Relaxed structures from a DFT study of the Σ5 (210)[001] symmetric tilt grain boundary in CsCl-type RuAl

They can include metastable forms and reference structures, such as a clean host or a free molecule. Learned potentials proposed many of the starting structures, and made any amorphous part.

One form of the boundary (34 Al and 34 Ru atoms), relaxed in r2SCAN:
68
Lattice="2.983 0 0 0 13.3405 0 0 0 23.1187" pbc="T T T"
Ru 0 5.167 0.235
Ru 0 11.798 0.232
Al 1.492 7.203 0.826
Al 1.492 0.494 0.861
Ru 0 2.49 1.477
Ru 0 9.169 1.495
Al 1.492 4.462 2.219
Al 1.492 11.109 2.29
Ru 0 6.508 2.822
Ru 0 13.134 2.846
Al 1.492 1.819 3.47
Al 1.492 8.495 3.474
Ru 0 3.798 4.207
Ru 0 10.4 4.323
Al 1.492 5.824 4.737
Al 1.492 12.484 4.808
Ru 0 1.168 5.495
Ru 0 7.788 5.576
Al 1.492 3.084 6.231
Al 1.492 9.712 6.459
Ru 0 5.181 6.718
Ru 0 11.844 6.818
Al 1.492 0.551 7.363
Ru 1.492 7.153 7.554
Ru 0 2.475 8.522
Al 1.492 4.549 8.568
Al 1.492 11.321 8.652
Ru 0 9.331 8.858
Al 1.492 0.883 9.958
Al 1.492 7.535 9.955
Ru 0 5.455 10.313
Ru 0 12.175 10.377
Al 1.492 10.122 11.041
Al 1.492 3.48 11.067
Ru 0 1.543 11.791
Ru 0 8.174 11.794
Al 1.492 6.138 12.385
Al 1.492 12.846 12.42
Ru 0 10.851 13.036
Ru 0 4.172 13.054
Al 1.492 2.231 13.85
Al 1.492 8.879 13.778
Ru 0 0.207 14.406
Ru 0 6.833 14.381
Al 1.492 4.846 15.033
Al 1.492 11.522 15.03
Ru 0 9.542 15.766
Ru 0 2.941 15.883
Al 1.492 7.517 16.297
Al 1.492 0.856 16.367
Ru 0 5.552 17.135
Ru 0 12.172 17.054
Al 1.492 10.256 17.791
Al 1.492 3.628 18.018
Ru 0 8.159 18.277
Ru 0 1.497 18.377
Al 1.492 12.789 18.922
Ru 1.492 6.187 19.114
Al 1.492 8.792 20.127
Ru 0 10.866 20.081
Al 1.492 2.019 20.211
Ru 0 4.009 20.417
Al 1.492 5.805 21.514
Al 1.492 12.457 21.518
Ru 0 1.166 21.937
Ru 0 7.885 21.872
Al 1.492 3.218 22.6
Al 1.492 9.861 22.627

One form of the boundary (76 Al and 76 Ru atoms), relaxed in r2SCAN:
152
Lattice="5.9661 0 0 0 13.3405 0 0 0 25.811" pbc="T T T"
Ru 0 4.588 0.096
Ru 2.983 4.588 0.096
Ru 2.987 11.266 0.083
Ru 5.962 11.266 0.083
Al 1.492 6.592 0.762
Al 4.475 6.589 0.752
Al 1.492 13.249 0.764
Al 4.475 13.24 0.802
Ru 0.001 1.89 1.445
Ru 2.982 1.89 1.445
Ru 2.988 8.6 1.431
Ru 5.961 8.6 1.431
Al 1.492 10.628 2.015
Al 1.492 3.913 2.078
Al 4.475 3.908 2.073
Al 4.475 10.62 2.06
Ru 2.992 5.889 2.783
Ru 5.957 5.889 2.783
Ru 2.991 12.539 2.875
Ru 5.958 12.539 2.875
Al 1.492 7.838 3.349
Al 1.492 1.246 3.409
Al 4.475 1.242 3.415
Al 4.475 7.876 3.371
Ru 2.987 3.27 4.095
Ru 5.962 3.27 4.095
Ru 0.024 9.883 4.055
Ru 2.959 9.883 4.055
Al 1.492 5.193 4.813
Al 4.475 5.212 4.826
Al 1.492 11.857 4.886
Ru 4.475 11.718 4.975
Ru 0.004 0.579 5.416
Ru 2.979 0.579 5.416
Ru 0.008 7.284 5.387
Ru 2.975 7.284 5.387
Al 1.492 2.644 5.939
Al 4.475 2.618 5.938
Al 1.492 9.326 5.999
Ru 4.475 9.357 6.027
Ru 2.987 4.472 7.17
Ru 5.962 4.472 7.17
Al 1.492 6.525 7.189
Al 4.475 6.551 7.181
Al 4.475 13.208 7.207
Al 1.492 13.27 7.226
Ru 0.029 11.209 7.412
Ru 2.955 11.209 7.412
Al 1.492 2.76 8.52
Al 4.475 2.763 8.521
Al 4.475 9.418 8.517
Al 1.492 9.407 8.579
Ru 2.988 7.357 8.95
Ru 5.961 7.357 8.95
Ru 2.988 0.711 8.974
Ru 5.961 0.711 8.974
Al 1.492 5.362 9.638
Al 4.475 5.355 9.633
Al 4.475 12.016 9.638
Al 1.492 12.023 9.653
Ru 0.001 3.422 10.344
Ru 2.982 3.422 10.344
Ru 2.99 10.076 10.38
Ru 5.959 10.076 10.38
Al 1.492 1.393 11.003
Al 4.475 1.395 11.008
Al 1.492 8.049 11.014
Al 4.475 8.053 11.01
Ru 2.987 6.075 11.644
Ru 5.962 6.075 11.644
Ru 0.003 12.748 11.653
Ru 2.98 12.748 11.653
Al 1.492 4.099 12.343
Al 4.475 4.094 12.348
Al 1.492 10.771 12.371
Al 4.475 10.772 12.374
Ru 0.004 2.074 12.988
Ru 2.979 2.074 12.988
Ru 0 8.752 13.001
Ru 2.983 8.752 13.001
Al 1.492 0.1 13.707
Al 4.475 0.092 13.67
Al 4.475 6.749 13.667
Al 1.492 6.752 13.657
Ru 0.005 4.741 14.337
Ru 2.978 4.741 14.337
Ru 2.984 11.451 14.351
Ru 5.965 11.451 14.351
Al 4.475 2.712 14.92
Al 1.492 2.721 14.965
Al 1.492 9.433 14.978
Al 4.475 9.427 14.984
Ru 0.009 7.451 15.689
Ru 2.974 7.451 15.689
Ru 0.008 0.801 15.78
Ru 2.975 0.801 15.78
Al 1.492 5.465 16.276
Al 4.475 5.502 16.255
Al 1.492 12.099 16.32
Al 4.475 12.094 16.315
Ru 3.007 3.458 16.961
Ru 5.942 3.458 16.961
Ru 0.004 10.071 17.001
Ru 2.979 10.071 17.001
Al 1.492 8.129 17.731
Al 4.475 8.148 17.718
Al 4.475 1.484 17.791
Ru 1.492 1.622 17.881
Ru 2.991 6.057 18.292
Ru 5.958 6.057 18.292
Ru 2.987 12.761 18.322
Ru 5.962 12.761 18.322
Al 1.492 10.722 18.843
Al 4.475 10.696 18.844
Ru 1.492 3.984 18.932
Al 4.475 4.015 18.905
Al 1.492 0.133 20.112
Al 4.475 0.07 20.131
Al 1.492 6.79 20.087
Al 4.475 6.816 20.094
Ru 0.004 8.869 20.075
Ru 2.979 8.869 20.075
Ru 3.012 2.131 20.317
Ru 5.938 2.131 20.317
Al 1.492 3.923 21.423
Al 1.492 10.577 21.427
Al 4.475 10.581 21.425
Al 4.475 3.934 21.485
Ru 0.005 5.983 21.855
Ru 2.978 5.983 21.855
Ru 0.005 12.63 21.879
Ru 2.978 12.63 21.879
Al 1.492 1.324 22.544
Al 1.492 7.986 22.539
Al 4.475 7.979 22.544
Al 4.475 1.317 22.559
Ru 2.984 9.918 23.249
Ru 5.965 9.918 23.249
Ru 0.007 3.264 23.285
Ru 2.976 3.264 23.285
Al 1.492 5.287 23.916
Al 4.475 5.291 23.919
Al 1.492 11.945 23.914
Al 4.475 11.947 23.909
Ru 0.004 7.265 24.549
Ru 2.979 7.265 24.549
Ru 2.986 0.592 24.559
Ru 5.963 0.592 24.559
Al 4.475 9.242 25.249
Al 1.492 2.568 25.28
Al 4.475 2.57 25.276
Al 1.492 9.246 25.253

One form of the boundary (42 Al and 42 Ru atoms), relaxed in r2SCAN:
84
Lattice="5.9661 0 0 2.983 6.6703 0 0 0 28.4248" pbc="T T T"
Al 2.983 0.465 0.575
Al 5.966 0.465 0.572
Ru 1.49 2.476 1.221
Ru 4.476 2.476 1.221
Al 2.983 4.484 1.847
Al 5.966 4.487 1.848
Ru 4.475 6.477 2.55
Ru 7.457 6.477 2.55
Al 2.983 1.8 3.238
Al 5.966 1.801 3.236
Ru 4.476 3.824 3.86
Ru 7.457 3.824 3.86
Al 2.983 5.817 4.528
Al 5.966 5.818 4.548
Ru 1.49 1.11 5.262
Ru 4.477 1.11 5.262
Al 2.983 3.157 5.788
Al 5.966 3.153 5.799
Ru 4.496 5.141 6.596
Ru 7.437 5.141 6.596
Al 5.966 0.426 7.288
Al 2.983 0.367 7.358
Ru 1.519 2.483 7.777
Ru 4.447 2.483 7.777
Al 2.983 4.544 8.455
Ru 5.966 4.397 8.601
Al 2.983 1.889 9.64
Al 5.966 1.916 9.606
Ru 4.458 6.533 9.623
Ru 7.474 6.533 9.623
Al 2.983 4.859 10.998
Al 5.966 4.885 10.96
Ru 1.48 2.802 11.353
Ru 4.486 2.802 11.353
Al 2.983 0.799 12.078
Al 5.966 0.785 12.065
Ru 4.479 5.52 12.79
Ru 7.453 5.52 12.79
Al 2.983 3.49 13.429
Al 5.966 3.495 13.436
Ru 1.49 1.516 14.053
Ru 4.476 1.516 14.053
Al 2.983 6.205 14.784
Al 5.966 6.206 14.788
Ru 4.473 4.194 15.433
Ru 7.459 4.194 15.433
Al 2.983 2.183 16.06
Al 5.966 2.186 16.06
Ru 1.492 0.193 16.762
Ru 4.474 0.193 16.762
Al 2.983 4.869 17.448
Al 5.966 4.87 17.45
Ru 1.493 2.846 18.072
Ru 4.474 2.846 18.072
Al 5.966 0.853 18.74
Al 2.983 0.853 18.76
Ru 4.473 5.56 19.474
Ru 7.46 5.56 19.474
Al 2.983 3.517 20.011
Al 5.966 3.513 20
Ru 1.513 1.529 20.809
Ru 4.453 1.529 20.809
Al 2.983 6.245 21.5
Al 5.966 6.303 21.57
Ru 4.502 4.187 21.99
Ru 7.43 4.187 21.99
Al 5.966 2.127 22.667
Ru 2.983 2.273 22.813
Ru 1.475 0.137 23.836
Ru 4.491 0.137 23.836
Al 2.983 4.754 23.818
Al 5.966 4.782 23.853
Al 2.983 1.786 25.173
Al 5.966 1.811 25.211
Ru 4.463 3.868 25.566
Ru 7.469 3.868 25.566
Al 2.983 5.885 26.277
Al 5.966 5.872 26.29
Ru 1.496 1.15 27.002
Ru 4.47 1.15 27.002
Al 2.983 3.175 27.649
Al 5.966 3.181 27.641
Ru 4.473 5.155 28.265
Ru 7.459 5.155 28.265

One form of the boundary (RuAl), relaxed in r2SCAN:
{"group": "Pmn2_1", "cell": {"a": 2.983, "b": 6.67, "c": 24.522}, "sites": [["Al", "2a", 0, 0.1472, 0.0385], ["Al", "2a", 0, 0.1534, 0.7772], ["Al", "2a", 0, 0.3419, 0.1514], ["Al", "2a", 0, 0.352, 0.876], ["Al", "2a", 0, 0.5406, 0.9887], ["Al", "2a", 0, 0.7348, 0.0981], ["Al", "2a", 0, 0.745, 0.8317], ["Al", "2a", 0, 0.9425, 0.9345], ["Al", "2a", 0, 0.9471, 0.1934], ["Ru", "2a", 0, 0.16, 0.5156], ["Ru", "2a", 0, 0.3579, 0.4065], ["Ru", "2a", 0, 0.3669, 0.6887], ["Ru", "2a", 0, 0.5331, 0.2846], ["Ru", "2a", 0, 0.5574, 0.5707], ["Ru", "2a", 0, 0.7545, 0.458], ["Ru", "2a", 0, 0.7635, 0.732], ["Ru", "2a", 0, 0.9516, 0.3512], ["Ru", "2a", 0, 0.9581, 0.6192]]}

The boundary's supercell (102 Al and 102 Ru atoms), relaxed in r2SCAN:
204
Lattice="8.9491 0 0 0 13.3405 0 0 0 23.1187" pbc="T T T"
Ru 0.001 5.177 0.231
Ru 2.983 5.177 0.232
Ru 5.966 5.178 0.232
Ru 0 11.81 0.23
Ru 2.983 11.808 0.23
Ru 5.966 11.809 0.23
Al 1.492 7.214 0.823
Al 4.474 7.214 0.823
Al 7.458 7.214 0.823
Al 1.492 0.506 0.865
Al 4.475 0.506 0.865
Al 7.457 0.506 0.864
Ru 0 2.502 1.48
Ru 2.983 2.503 1.479
Ru 5.967 2.502 1.48
Ru 0.001 9.186 1.479
Ru 2.983 9.186 1.479
Ru 5.966 9.186 1.48
Al 1.492 4.473 2.217
Al 4.475 4.474 2.217
Al 7.458 4.473 2.217
Al 1.492 11.127 2.288
Al 4.475 11.127 2.288
Al 7.458 11.127 2.287
Ru 0 6.524 2.819
Ru 2.983 6.524 2.819
Ru 5.966 6.523 2.819
Ru 0 13.15 2.847
Ru 2.983 13.149 2.848
Ru 5.967 13.15 2.848
Al 1.492 1.835 3.473
Al 4.475 1.835 3.473
Al 7.458 1.836 3.474
Al 1.492 8.516 3.46
Al 4.474 8.516 3.461
Al 7.457 8.516 3.459
Ru 0.001 3.817 4.211
Ru 2.983 3.818 4.212
Ru 5.966 3.818 4.211
Ru 0 10.416 4.312
Ru 2.983 10.416 4.312
Ru 5.967 10.416 4.312
Al 1.491 5.84 4.733
Al 4.474 5.84 4.734
Al 7.458 5.839 4.732
Al 1.492 12.494 4.81
Al 4.474 12.494 4.81
Al 7.458 12.494 4.81
Ru 0.001 1.181 5.498
Ru 2.983 1.181 5.497
Ru 5.966 1.181 5.497
Ru 0 7.805 5.562
Ru 2.983 7.804 5.565
Ru 5.966 7.803 5.563
Al 1.492 3.096 6.232
Al 4.475 3.096 6.231
Al 7.458 3.096 6.23
Al 1.492 9.738 6.432
Al 4.475 9.737 6.433
Al 7.457 9.737 6.432
Ru -0.001 5.198 6.717
Ru 2.983 5.199 6.718
Ru 5.967 5.198 6.718
Ru 0 11.858 6.825
Ru 2.984 11.857 6.826
Ru 5.966 11.858 6.825
Al 1.492 0.564 7.364
Al 4.475 0.564 7.364
Al 7.458 0.565 7.364
Ru 1.486 7.181 7.541
Ru 4.476 7.179 7.542
Ru 7.46 7.181 7.541
Ru 0 2.488 8.541
Ru 2.983 2.489 8.541
Ru 5.966 2.488 8.541
Al 1.491 4.56 8.563
Al 4.475 4.56 8.563
Al 7.458 4.56 8.563
Al 1.491 11.317 8.652
Al 4.476 11.318 8.652
Al 7.457 11.317 8.652
Ru -0.001 9.322 8.853
Ru 2.984 9.324 8.852
Ru 5.966 9.324 8.853
Al 1.492 0.867 9.958
Al 4.474 0.867 9.959
Al 7.457 0.867 9.958
Al 1.493 7.527 9.953
Al 4.474 7.526 9.953
Al 7.456 7.526 9.953
Ru 0 5.453 10.311
Ru 2.983 5.451 10.312
Ru 5.966 5.451 10.311
Ru 0 12.16 10.38
Ru 2.983 12.16 10.379
Ru 5.966 12.16 10.381
Al 1.491 3.464 11.044
Al 4.474 3.464 11.044
Al 7.458 3.464 11.043
Al 1.492 10.112 11.045
Al 4.473 10.113 11.046
Al 7.457 10.113 11.046
Ru 0 1.531 11.789
Ru 2.983 1.532 11.79
Ru 5.966 1.532 11.789
Ru -0.001 8.164 11.79
Ru 2.983 8.163 11.791
Ru 5.966 8.164 11.791
Al 1.491 6.127 12.382
Al 4.475 6.126 12.383
Al 7.457 6.127 12.382
Al 1.492 12.834 12.424
Al 4.475 12.835 12.425
Al 7.457 12.835 12.424
Ru -0.001 4.154 13.039
Ru 2.983 4.154 13.039
Ru 5.966 4.154 13.039
Ru 0 10.839 13.039
Ru 2.983 10.838 13.039
Ru 5.966 10.837 13.039
Al 1.491 2.214 13.846
Al 4.474 2.213 13.847
Al 7.457 2.213 13.847
Al 1.491 8.867 13.776
Al 4.474 8.867 13.777
Al 7.458 8.867 13.777
Ru 0 0.191 14.407
Ru 2.982 0.191 14.408
Ru 5.966 0.191 14.407
Ru 0 6.817 14.378
Ru 2.983 6.818 14.378
Ru 5.966 6.817 14.378
Al 1.492 4.825 15.019
Al 4.475 4.824 15.02
Al 7.457 4.824 15.019
Al 1.491 11.505 15.034
Al 4.474 11.505 15.033
Al 7.457 11.506 15.033
Ru -0.001 9.523 15.771
Ru 2.984 9.522 15.77
Ru 5.966 9.523 15.771
Ru 0 2.924 15.872
Ru 2.982 2.924 15.872
Ru 5.966 2.924 15.871
Al 1.491 7.501 16.291
Al 4.475 7.5 16.293
Al 7.458 7.501 16.292
Al 1.491 0.846 16.37
Al 4.475 0.847 16.37
Al 7.457 0.847 16.37
Ru 0 5.536 17.121
Ru 2.983 5.538 17.123
Ru 5.967 5.537 17.124
Ru -0.001 12.16 17.057
Ru 2.983 12.16 17.057
Ru 5.966 12.159 17.056
Al 1.492 10.245 17.79
Al 4.474 10.244 17.791
Al 7.457 10.245 17.791
Al 1.492 3.603 17.992
Al 4.474 3.604 17.992
Al 7.457 3.603 17.992
Ru 0.001 8.142 18.276
Ru 2.982 8.143 18.277
Ru 5.966 8.142 18.277
Ru 0 1.483 18.385
Ru 2.983 1.483 18.384
Ru 5.966 1.483 18.386
Al 1.491 12.776 18.923
Al 4.475 12.776 18.923
Al 7.457 12.776 18.923
Ru 1.489 6.159 19.1
Ru 4.473 6.161 19.101
Ru 7.463 6.159 19.101
Al 1.491 8.781 20.123
Al 4.474 8.781 20.122
Al 7.458 8.78 20.122
Ru 0 10.853 20.1
Ru 2.983 10.852 20.1
Ru 5.966 10.852 20.1
Al 1.492 2.023 20.212
Al 4.474 2.022 20.212
Al 7.458 2.023 20.212
Ru 0.001 4.018 20.412
Ru 2.983 4.017 20.412
Ru 5.966 4.017 20.411
Al 1.493 5.815 21.512
Al 4.475 5.814 21.512
Al 7.456 5.814 21.512
Al 1.492 12.474 21.518
Al 4.475 12.474 21.518
Al 7.458 12.474 21.518
Ru 0 1.18 21.939
Ru 2.983 1.181 21.94
Ru 5.966 1.18 21.939
Ru 0 7.888 21.87
Ru 2.983 7.889 21.871
Ru 5.966 7.889 21.871
Al 1.492 3.228 22.605
Al 4.476 3.228 22.605
Al 7.458 3.228 22.605
Al 1.491 9.877 22.603
Al 4.475 9.877 22.603
Al 7.458 9.877 22.603

The cleaved cell (34 Al and 34 Ru atoms, net moment 3 μB), relaxed in r2SCAN:
68
Lattice="2.983 0 0 0 13.3405 0 0 0 36.1187" pbc="T T F"
Al 1.495 4.55 6.403
Ru 0.003 2.691 6.985
Al 1.495 0.8 7.737
Al 1.495 7.374 7.764
Ru 0.003 5.463 8.173
Ru 0.003 12.186 8.289
Al 1.495 3.452 8.961
Al 1.495 10.23 8.972
Ru 0.003 8.229 9.507
Ru 0.003 1.504 9.718
Al 1.495 6.165 10.225
Al 1.495 12.838 10.295
Ru 0.003 4.17 10.926
Ru 0.003 10.86 10.954
Al 1.495 8.859 11.571
Al 1.495 2.224 11.717
Ru 0.003 6.836 12.214
Ru 0.003 0.203 12.295
Al 1.495 4.847 12.888
Al 1.495 11.529 12.926
Ru 0.003 9.539 13.598
Ru 0.003 2.938 13.748
Al 1.495 7.531 14.136
Al 1.495 0.86 14.257
Ru 0.003 12.165 14.936
Ru 0.003 5.568 14.967
Al 1.495 10.244 15.641
Al 1.495 3.628 15.865
Ru 0.003 8.16 16.133
Ru 0.003 1.5 16.261
Al 1.495 12.786 16.79
Ru 1.495 6.174 16.95
Al 1.495 8.789 17.985
Ru 0.003 10.868 17.983
Al 1.495 2.048 18.088
Ru 0.003 4.041 18.278
Al 1.495 5.842 19.37
Al 1.495 12.513 19.373
Ru 0.003 7.911 19.743
Ru 0.003 1.213 19.82
Al 1.495 3.254 20.485
Al 1.495 9.909 20.452
Ru 0.003 5.206 21.211
Ru 0.003 11.842 21.188
Al 1.495 7.222 21.825
Al 1.495 0.524 21.866
Ru 0.003 9.195 22.447
Ru 0.003 2.524 22.487
Al 1.495 4.507 23.191
Al 1.495 11.171 23.199
Ru 0.003 6.534 23.842
Ru 0.003 13.17 23.853
Al 1.495 8.538 24.427
Al 1.495 1.838 24.495
Ru 0.003 3.835 25.171
Ru 0.003 10.479 25.187
Al 1.495 5.817 25.787
Al 1.495 12.488 25.84
Ru 0.003 7.812 26.528
Ru 0.003 1.189 26.561
Al 1.495 3.149 27.125
Al 1.495 9.842 27.148
Ru 0.003 5.143 27.835
Ru 0.003 11.826 27.934
Al 1.495 0.39 28.326
Ru 1.495 7.106 28.456
Ru 0.003 9.071 29.161
Al 1.495 10.993 29.715

The cleaved cell (34 Al and 34 Ru atoms, net moment 0.8 μB), relaxed in r2SCAN with forces of up to 0.12 eV/Å left:
68
Lattice="2.983 0 0 0 13.3405 0 0 0 36.1187" pbc="T T F"
Al 1.495 0.694 7.128
Al 1.495 7.333 7.093
Ru 0.003 5.443 7.606
Ru 0.003 12.141 7.597
Al 1.495 3.524 8.34
Al 1.495 10.207 8.316
Ru 0.003 1.563 8.909
Ru 0.003 8.223 8.857
Al 1.495 6.178 9.591
Al 1.495 12.857 9.606
Ru 0.003 4.19 10.298
Ru 0.003 10.873 10.278
Al 1.495 8.875 10.906
Al 1.495 2.232 11.003
Ru 0.003 0.227 11.586
Ru 0.003 6.863 11.567
Al 1.495 4.88 12.244
Al 1.495 11.553 12.241
Ru 0.003 9.557 12.924
Ru 0.003 2.962 13.058
Al 1.495 0.889 13.547
Al 1.495 7.551 13.487
Ru 0.003 12.207 14.238
Ru 0.003 5.589 14.326
Al 1.495 10.282 14.953
Al 1.495 3.651 15.192
Ru 0.003 8.196 15.472
Ru 0.003 1.522 15.562
Al 1.495 12.817 16.102
Ru 1.495 6.225 16.3
Ru 0.003 10.901 17.23
Al 1.495 8.833 17.323
Al 1.495 2.046 17.397
Ru 0.003 4.036 17.592
Al 1.495 5.83 18.699
Al 1.495 12.474 18.687
Ru 0.003 1.183 19.121
Ru 0.003 7.904 19.064
Al 1.495 3.238 19.79
Al 1.495 9.86 19.85
Ru 0.003 5.19 20.536
Ru 0.003 11.808 20.509
Al 1.495 0.497 21.168
Al 1.495 7.21 21.154
Ru 0.003 2.502 21.78
Ru 0.003 9.165 21.828
Al 1.495 4.483 22.503
Al 1.495 11.147 22.535
Ru 0.003 6.511 23.169
Ru 0.003 13.149 23.168
Al 1.495 1.83 23.772
Al 1.495 8.492 23.826
Ru 0.003 3.821 24.478
Ru 0.003 10.452 24.536
Al 1.495 5.832 25.104
Al 1.495 12.458 25.172
Ru 0.003 1.122 25.762
Ru 0.003 7.796 25.968
Al 1.495 3.07 26.432
Al 1.495 9.869 26.522
Ru 0.003 5.112 27.065
Ru 0.003 11.913 27.261
Al 1.495 0.573 27.777
Ru 1.495 7.084 27.924
Ru 0.003 2.546 28.451
Ru 0.003 9.124 28.477
Al 1.495 4.485 28.964
Al 1.495 11.049 29.026
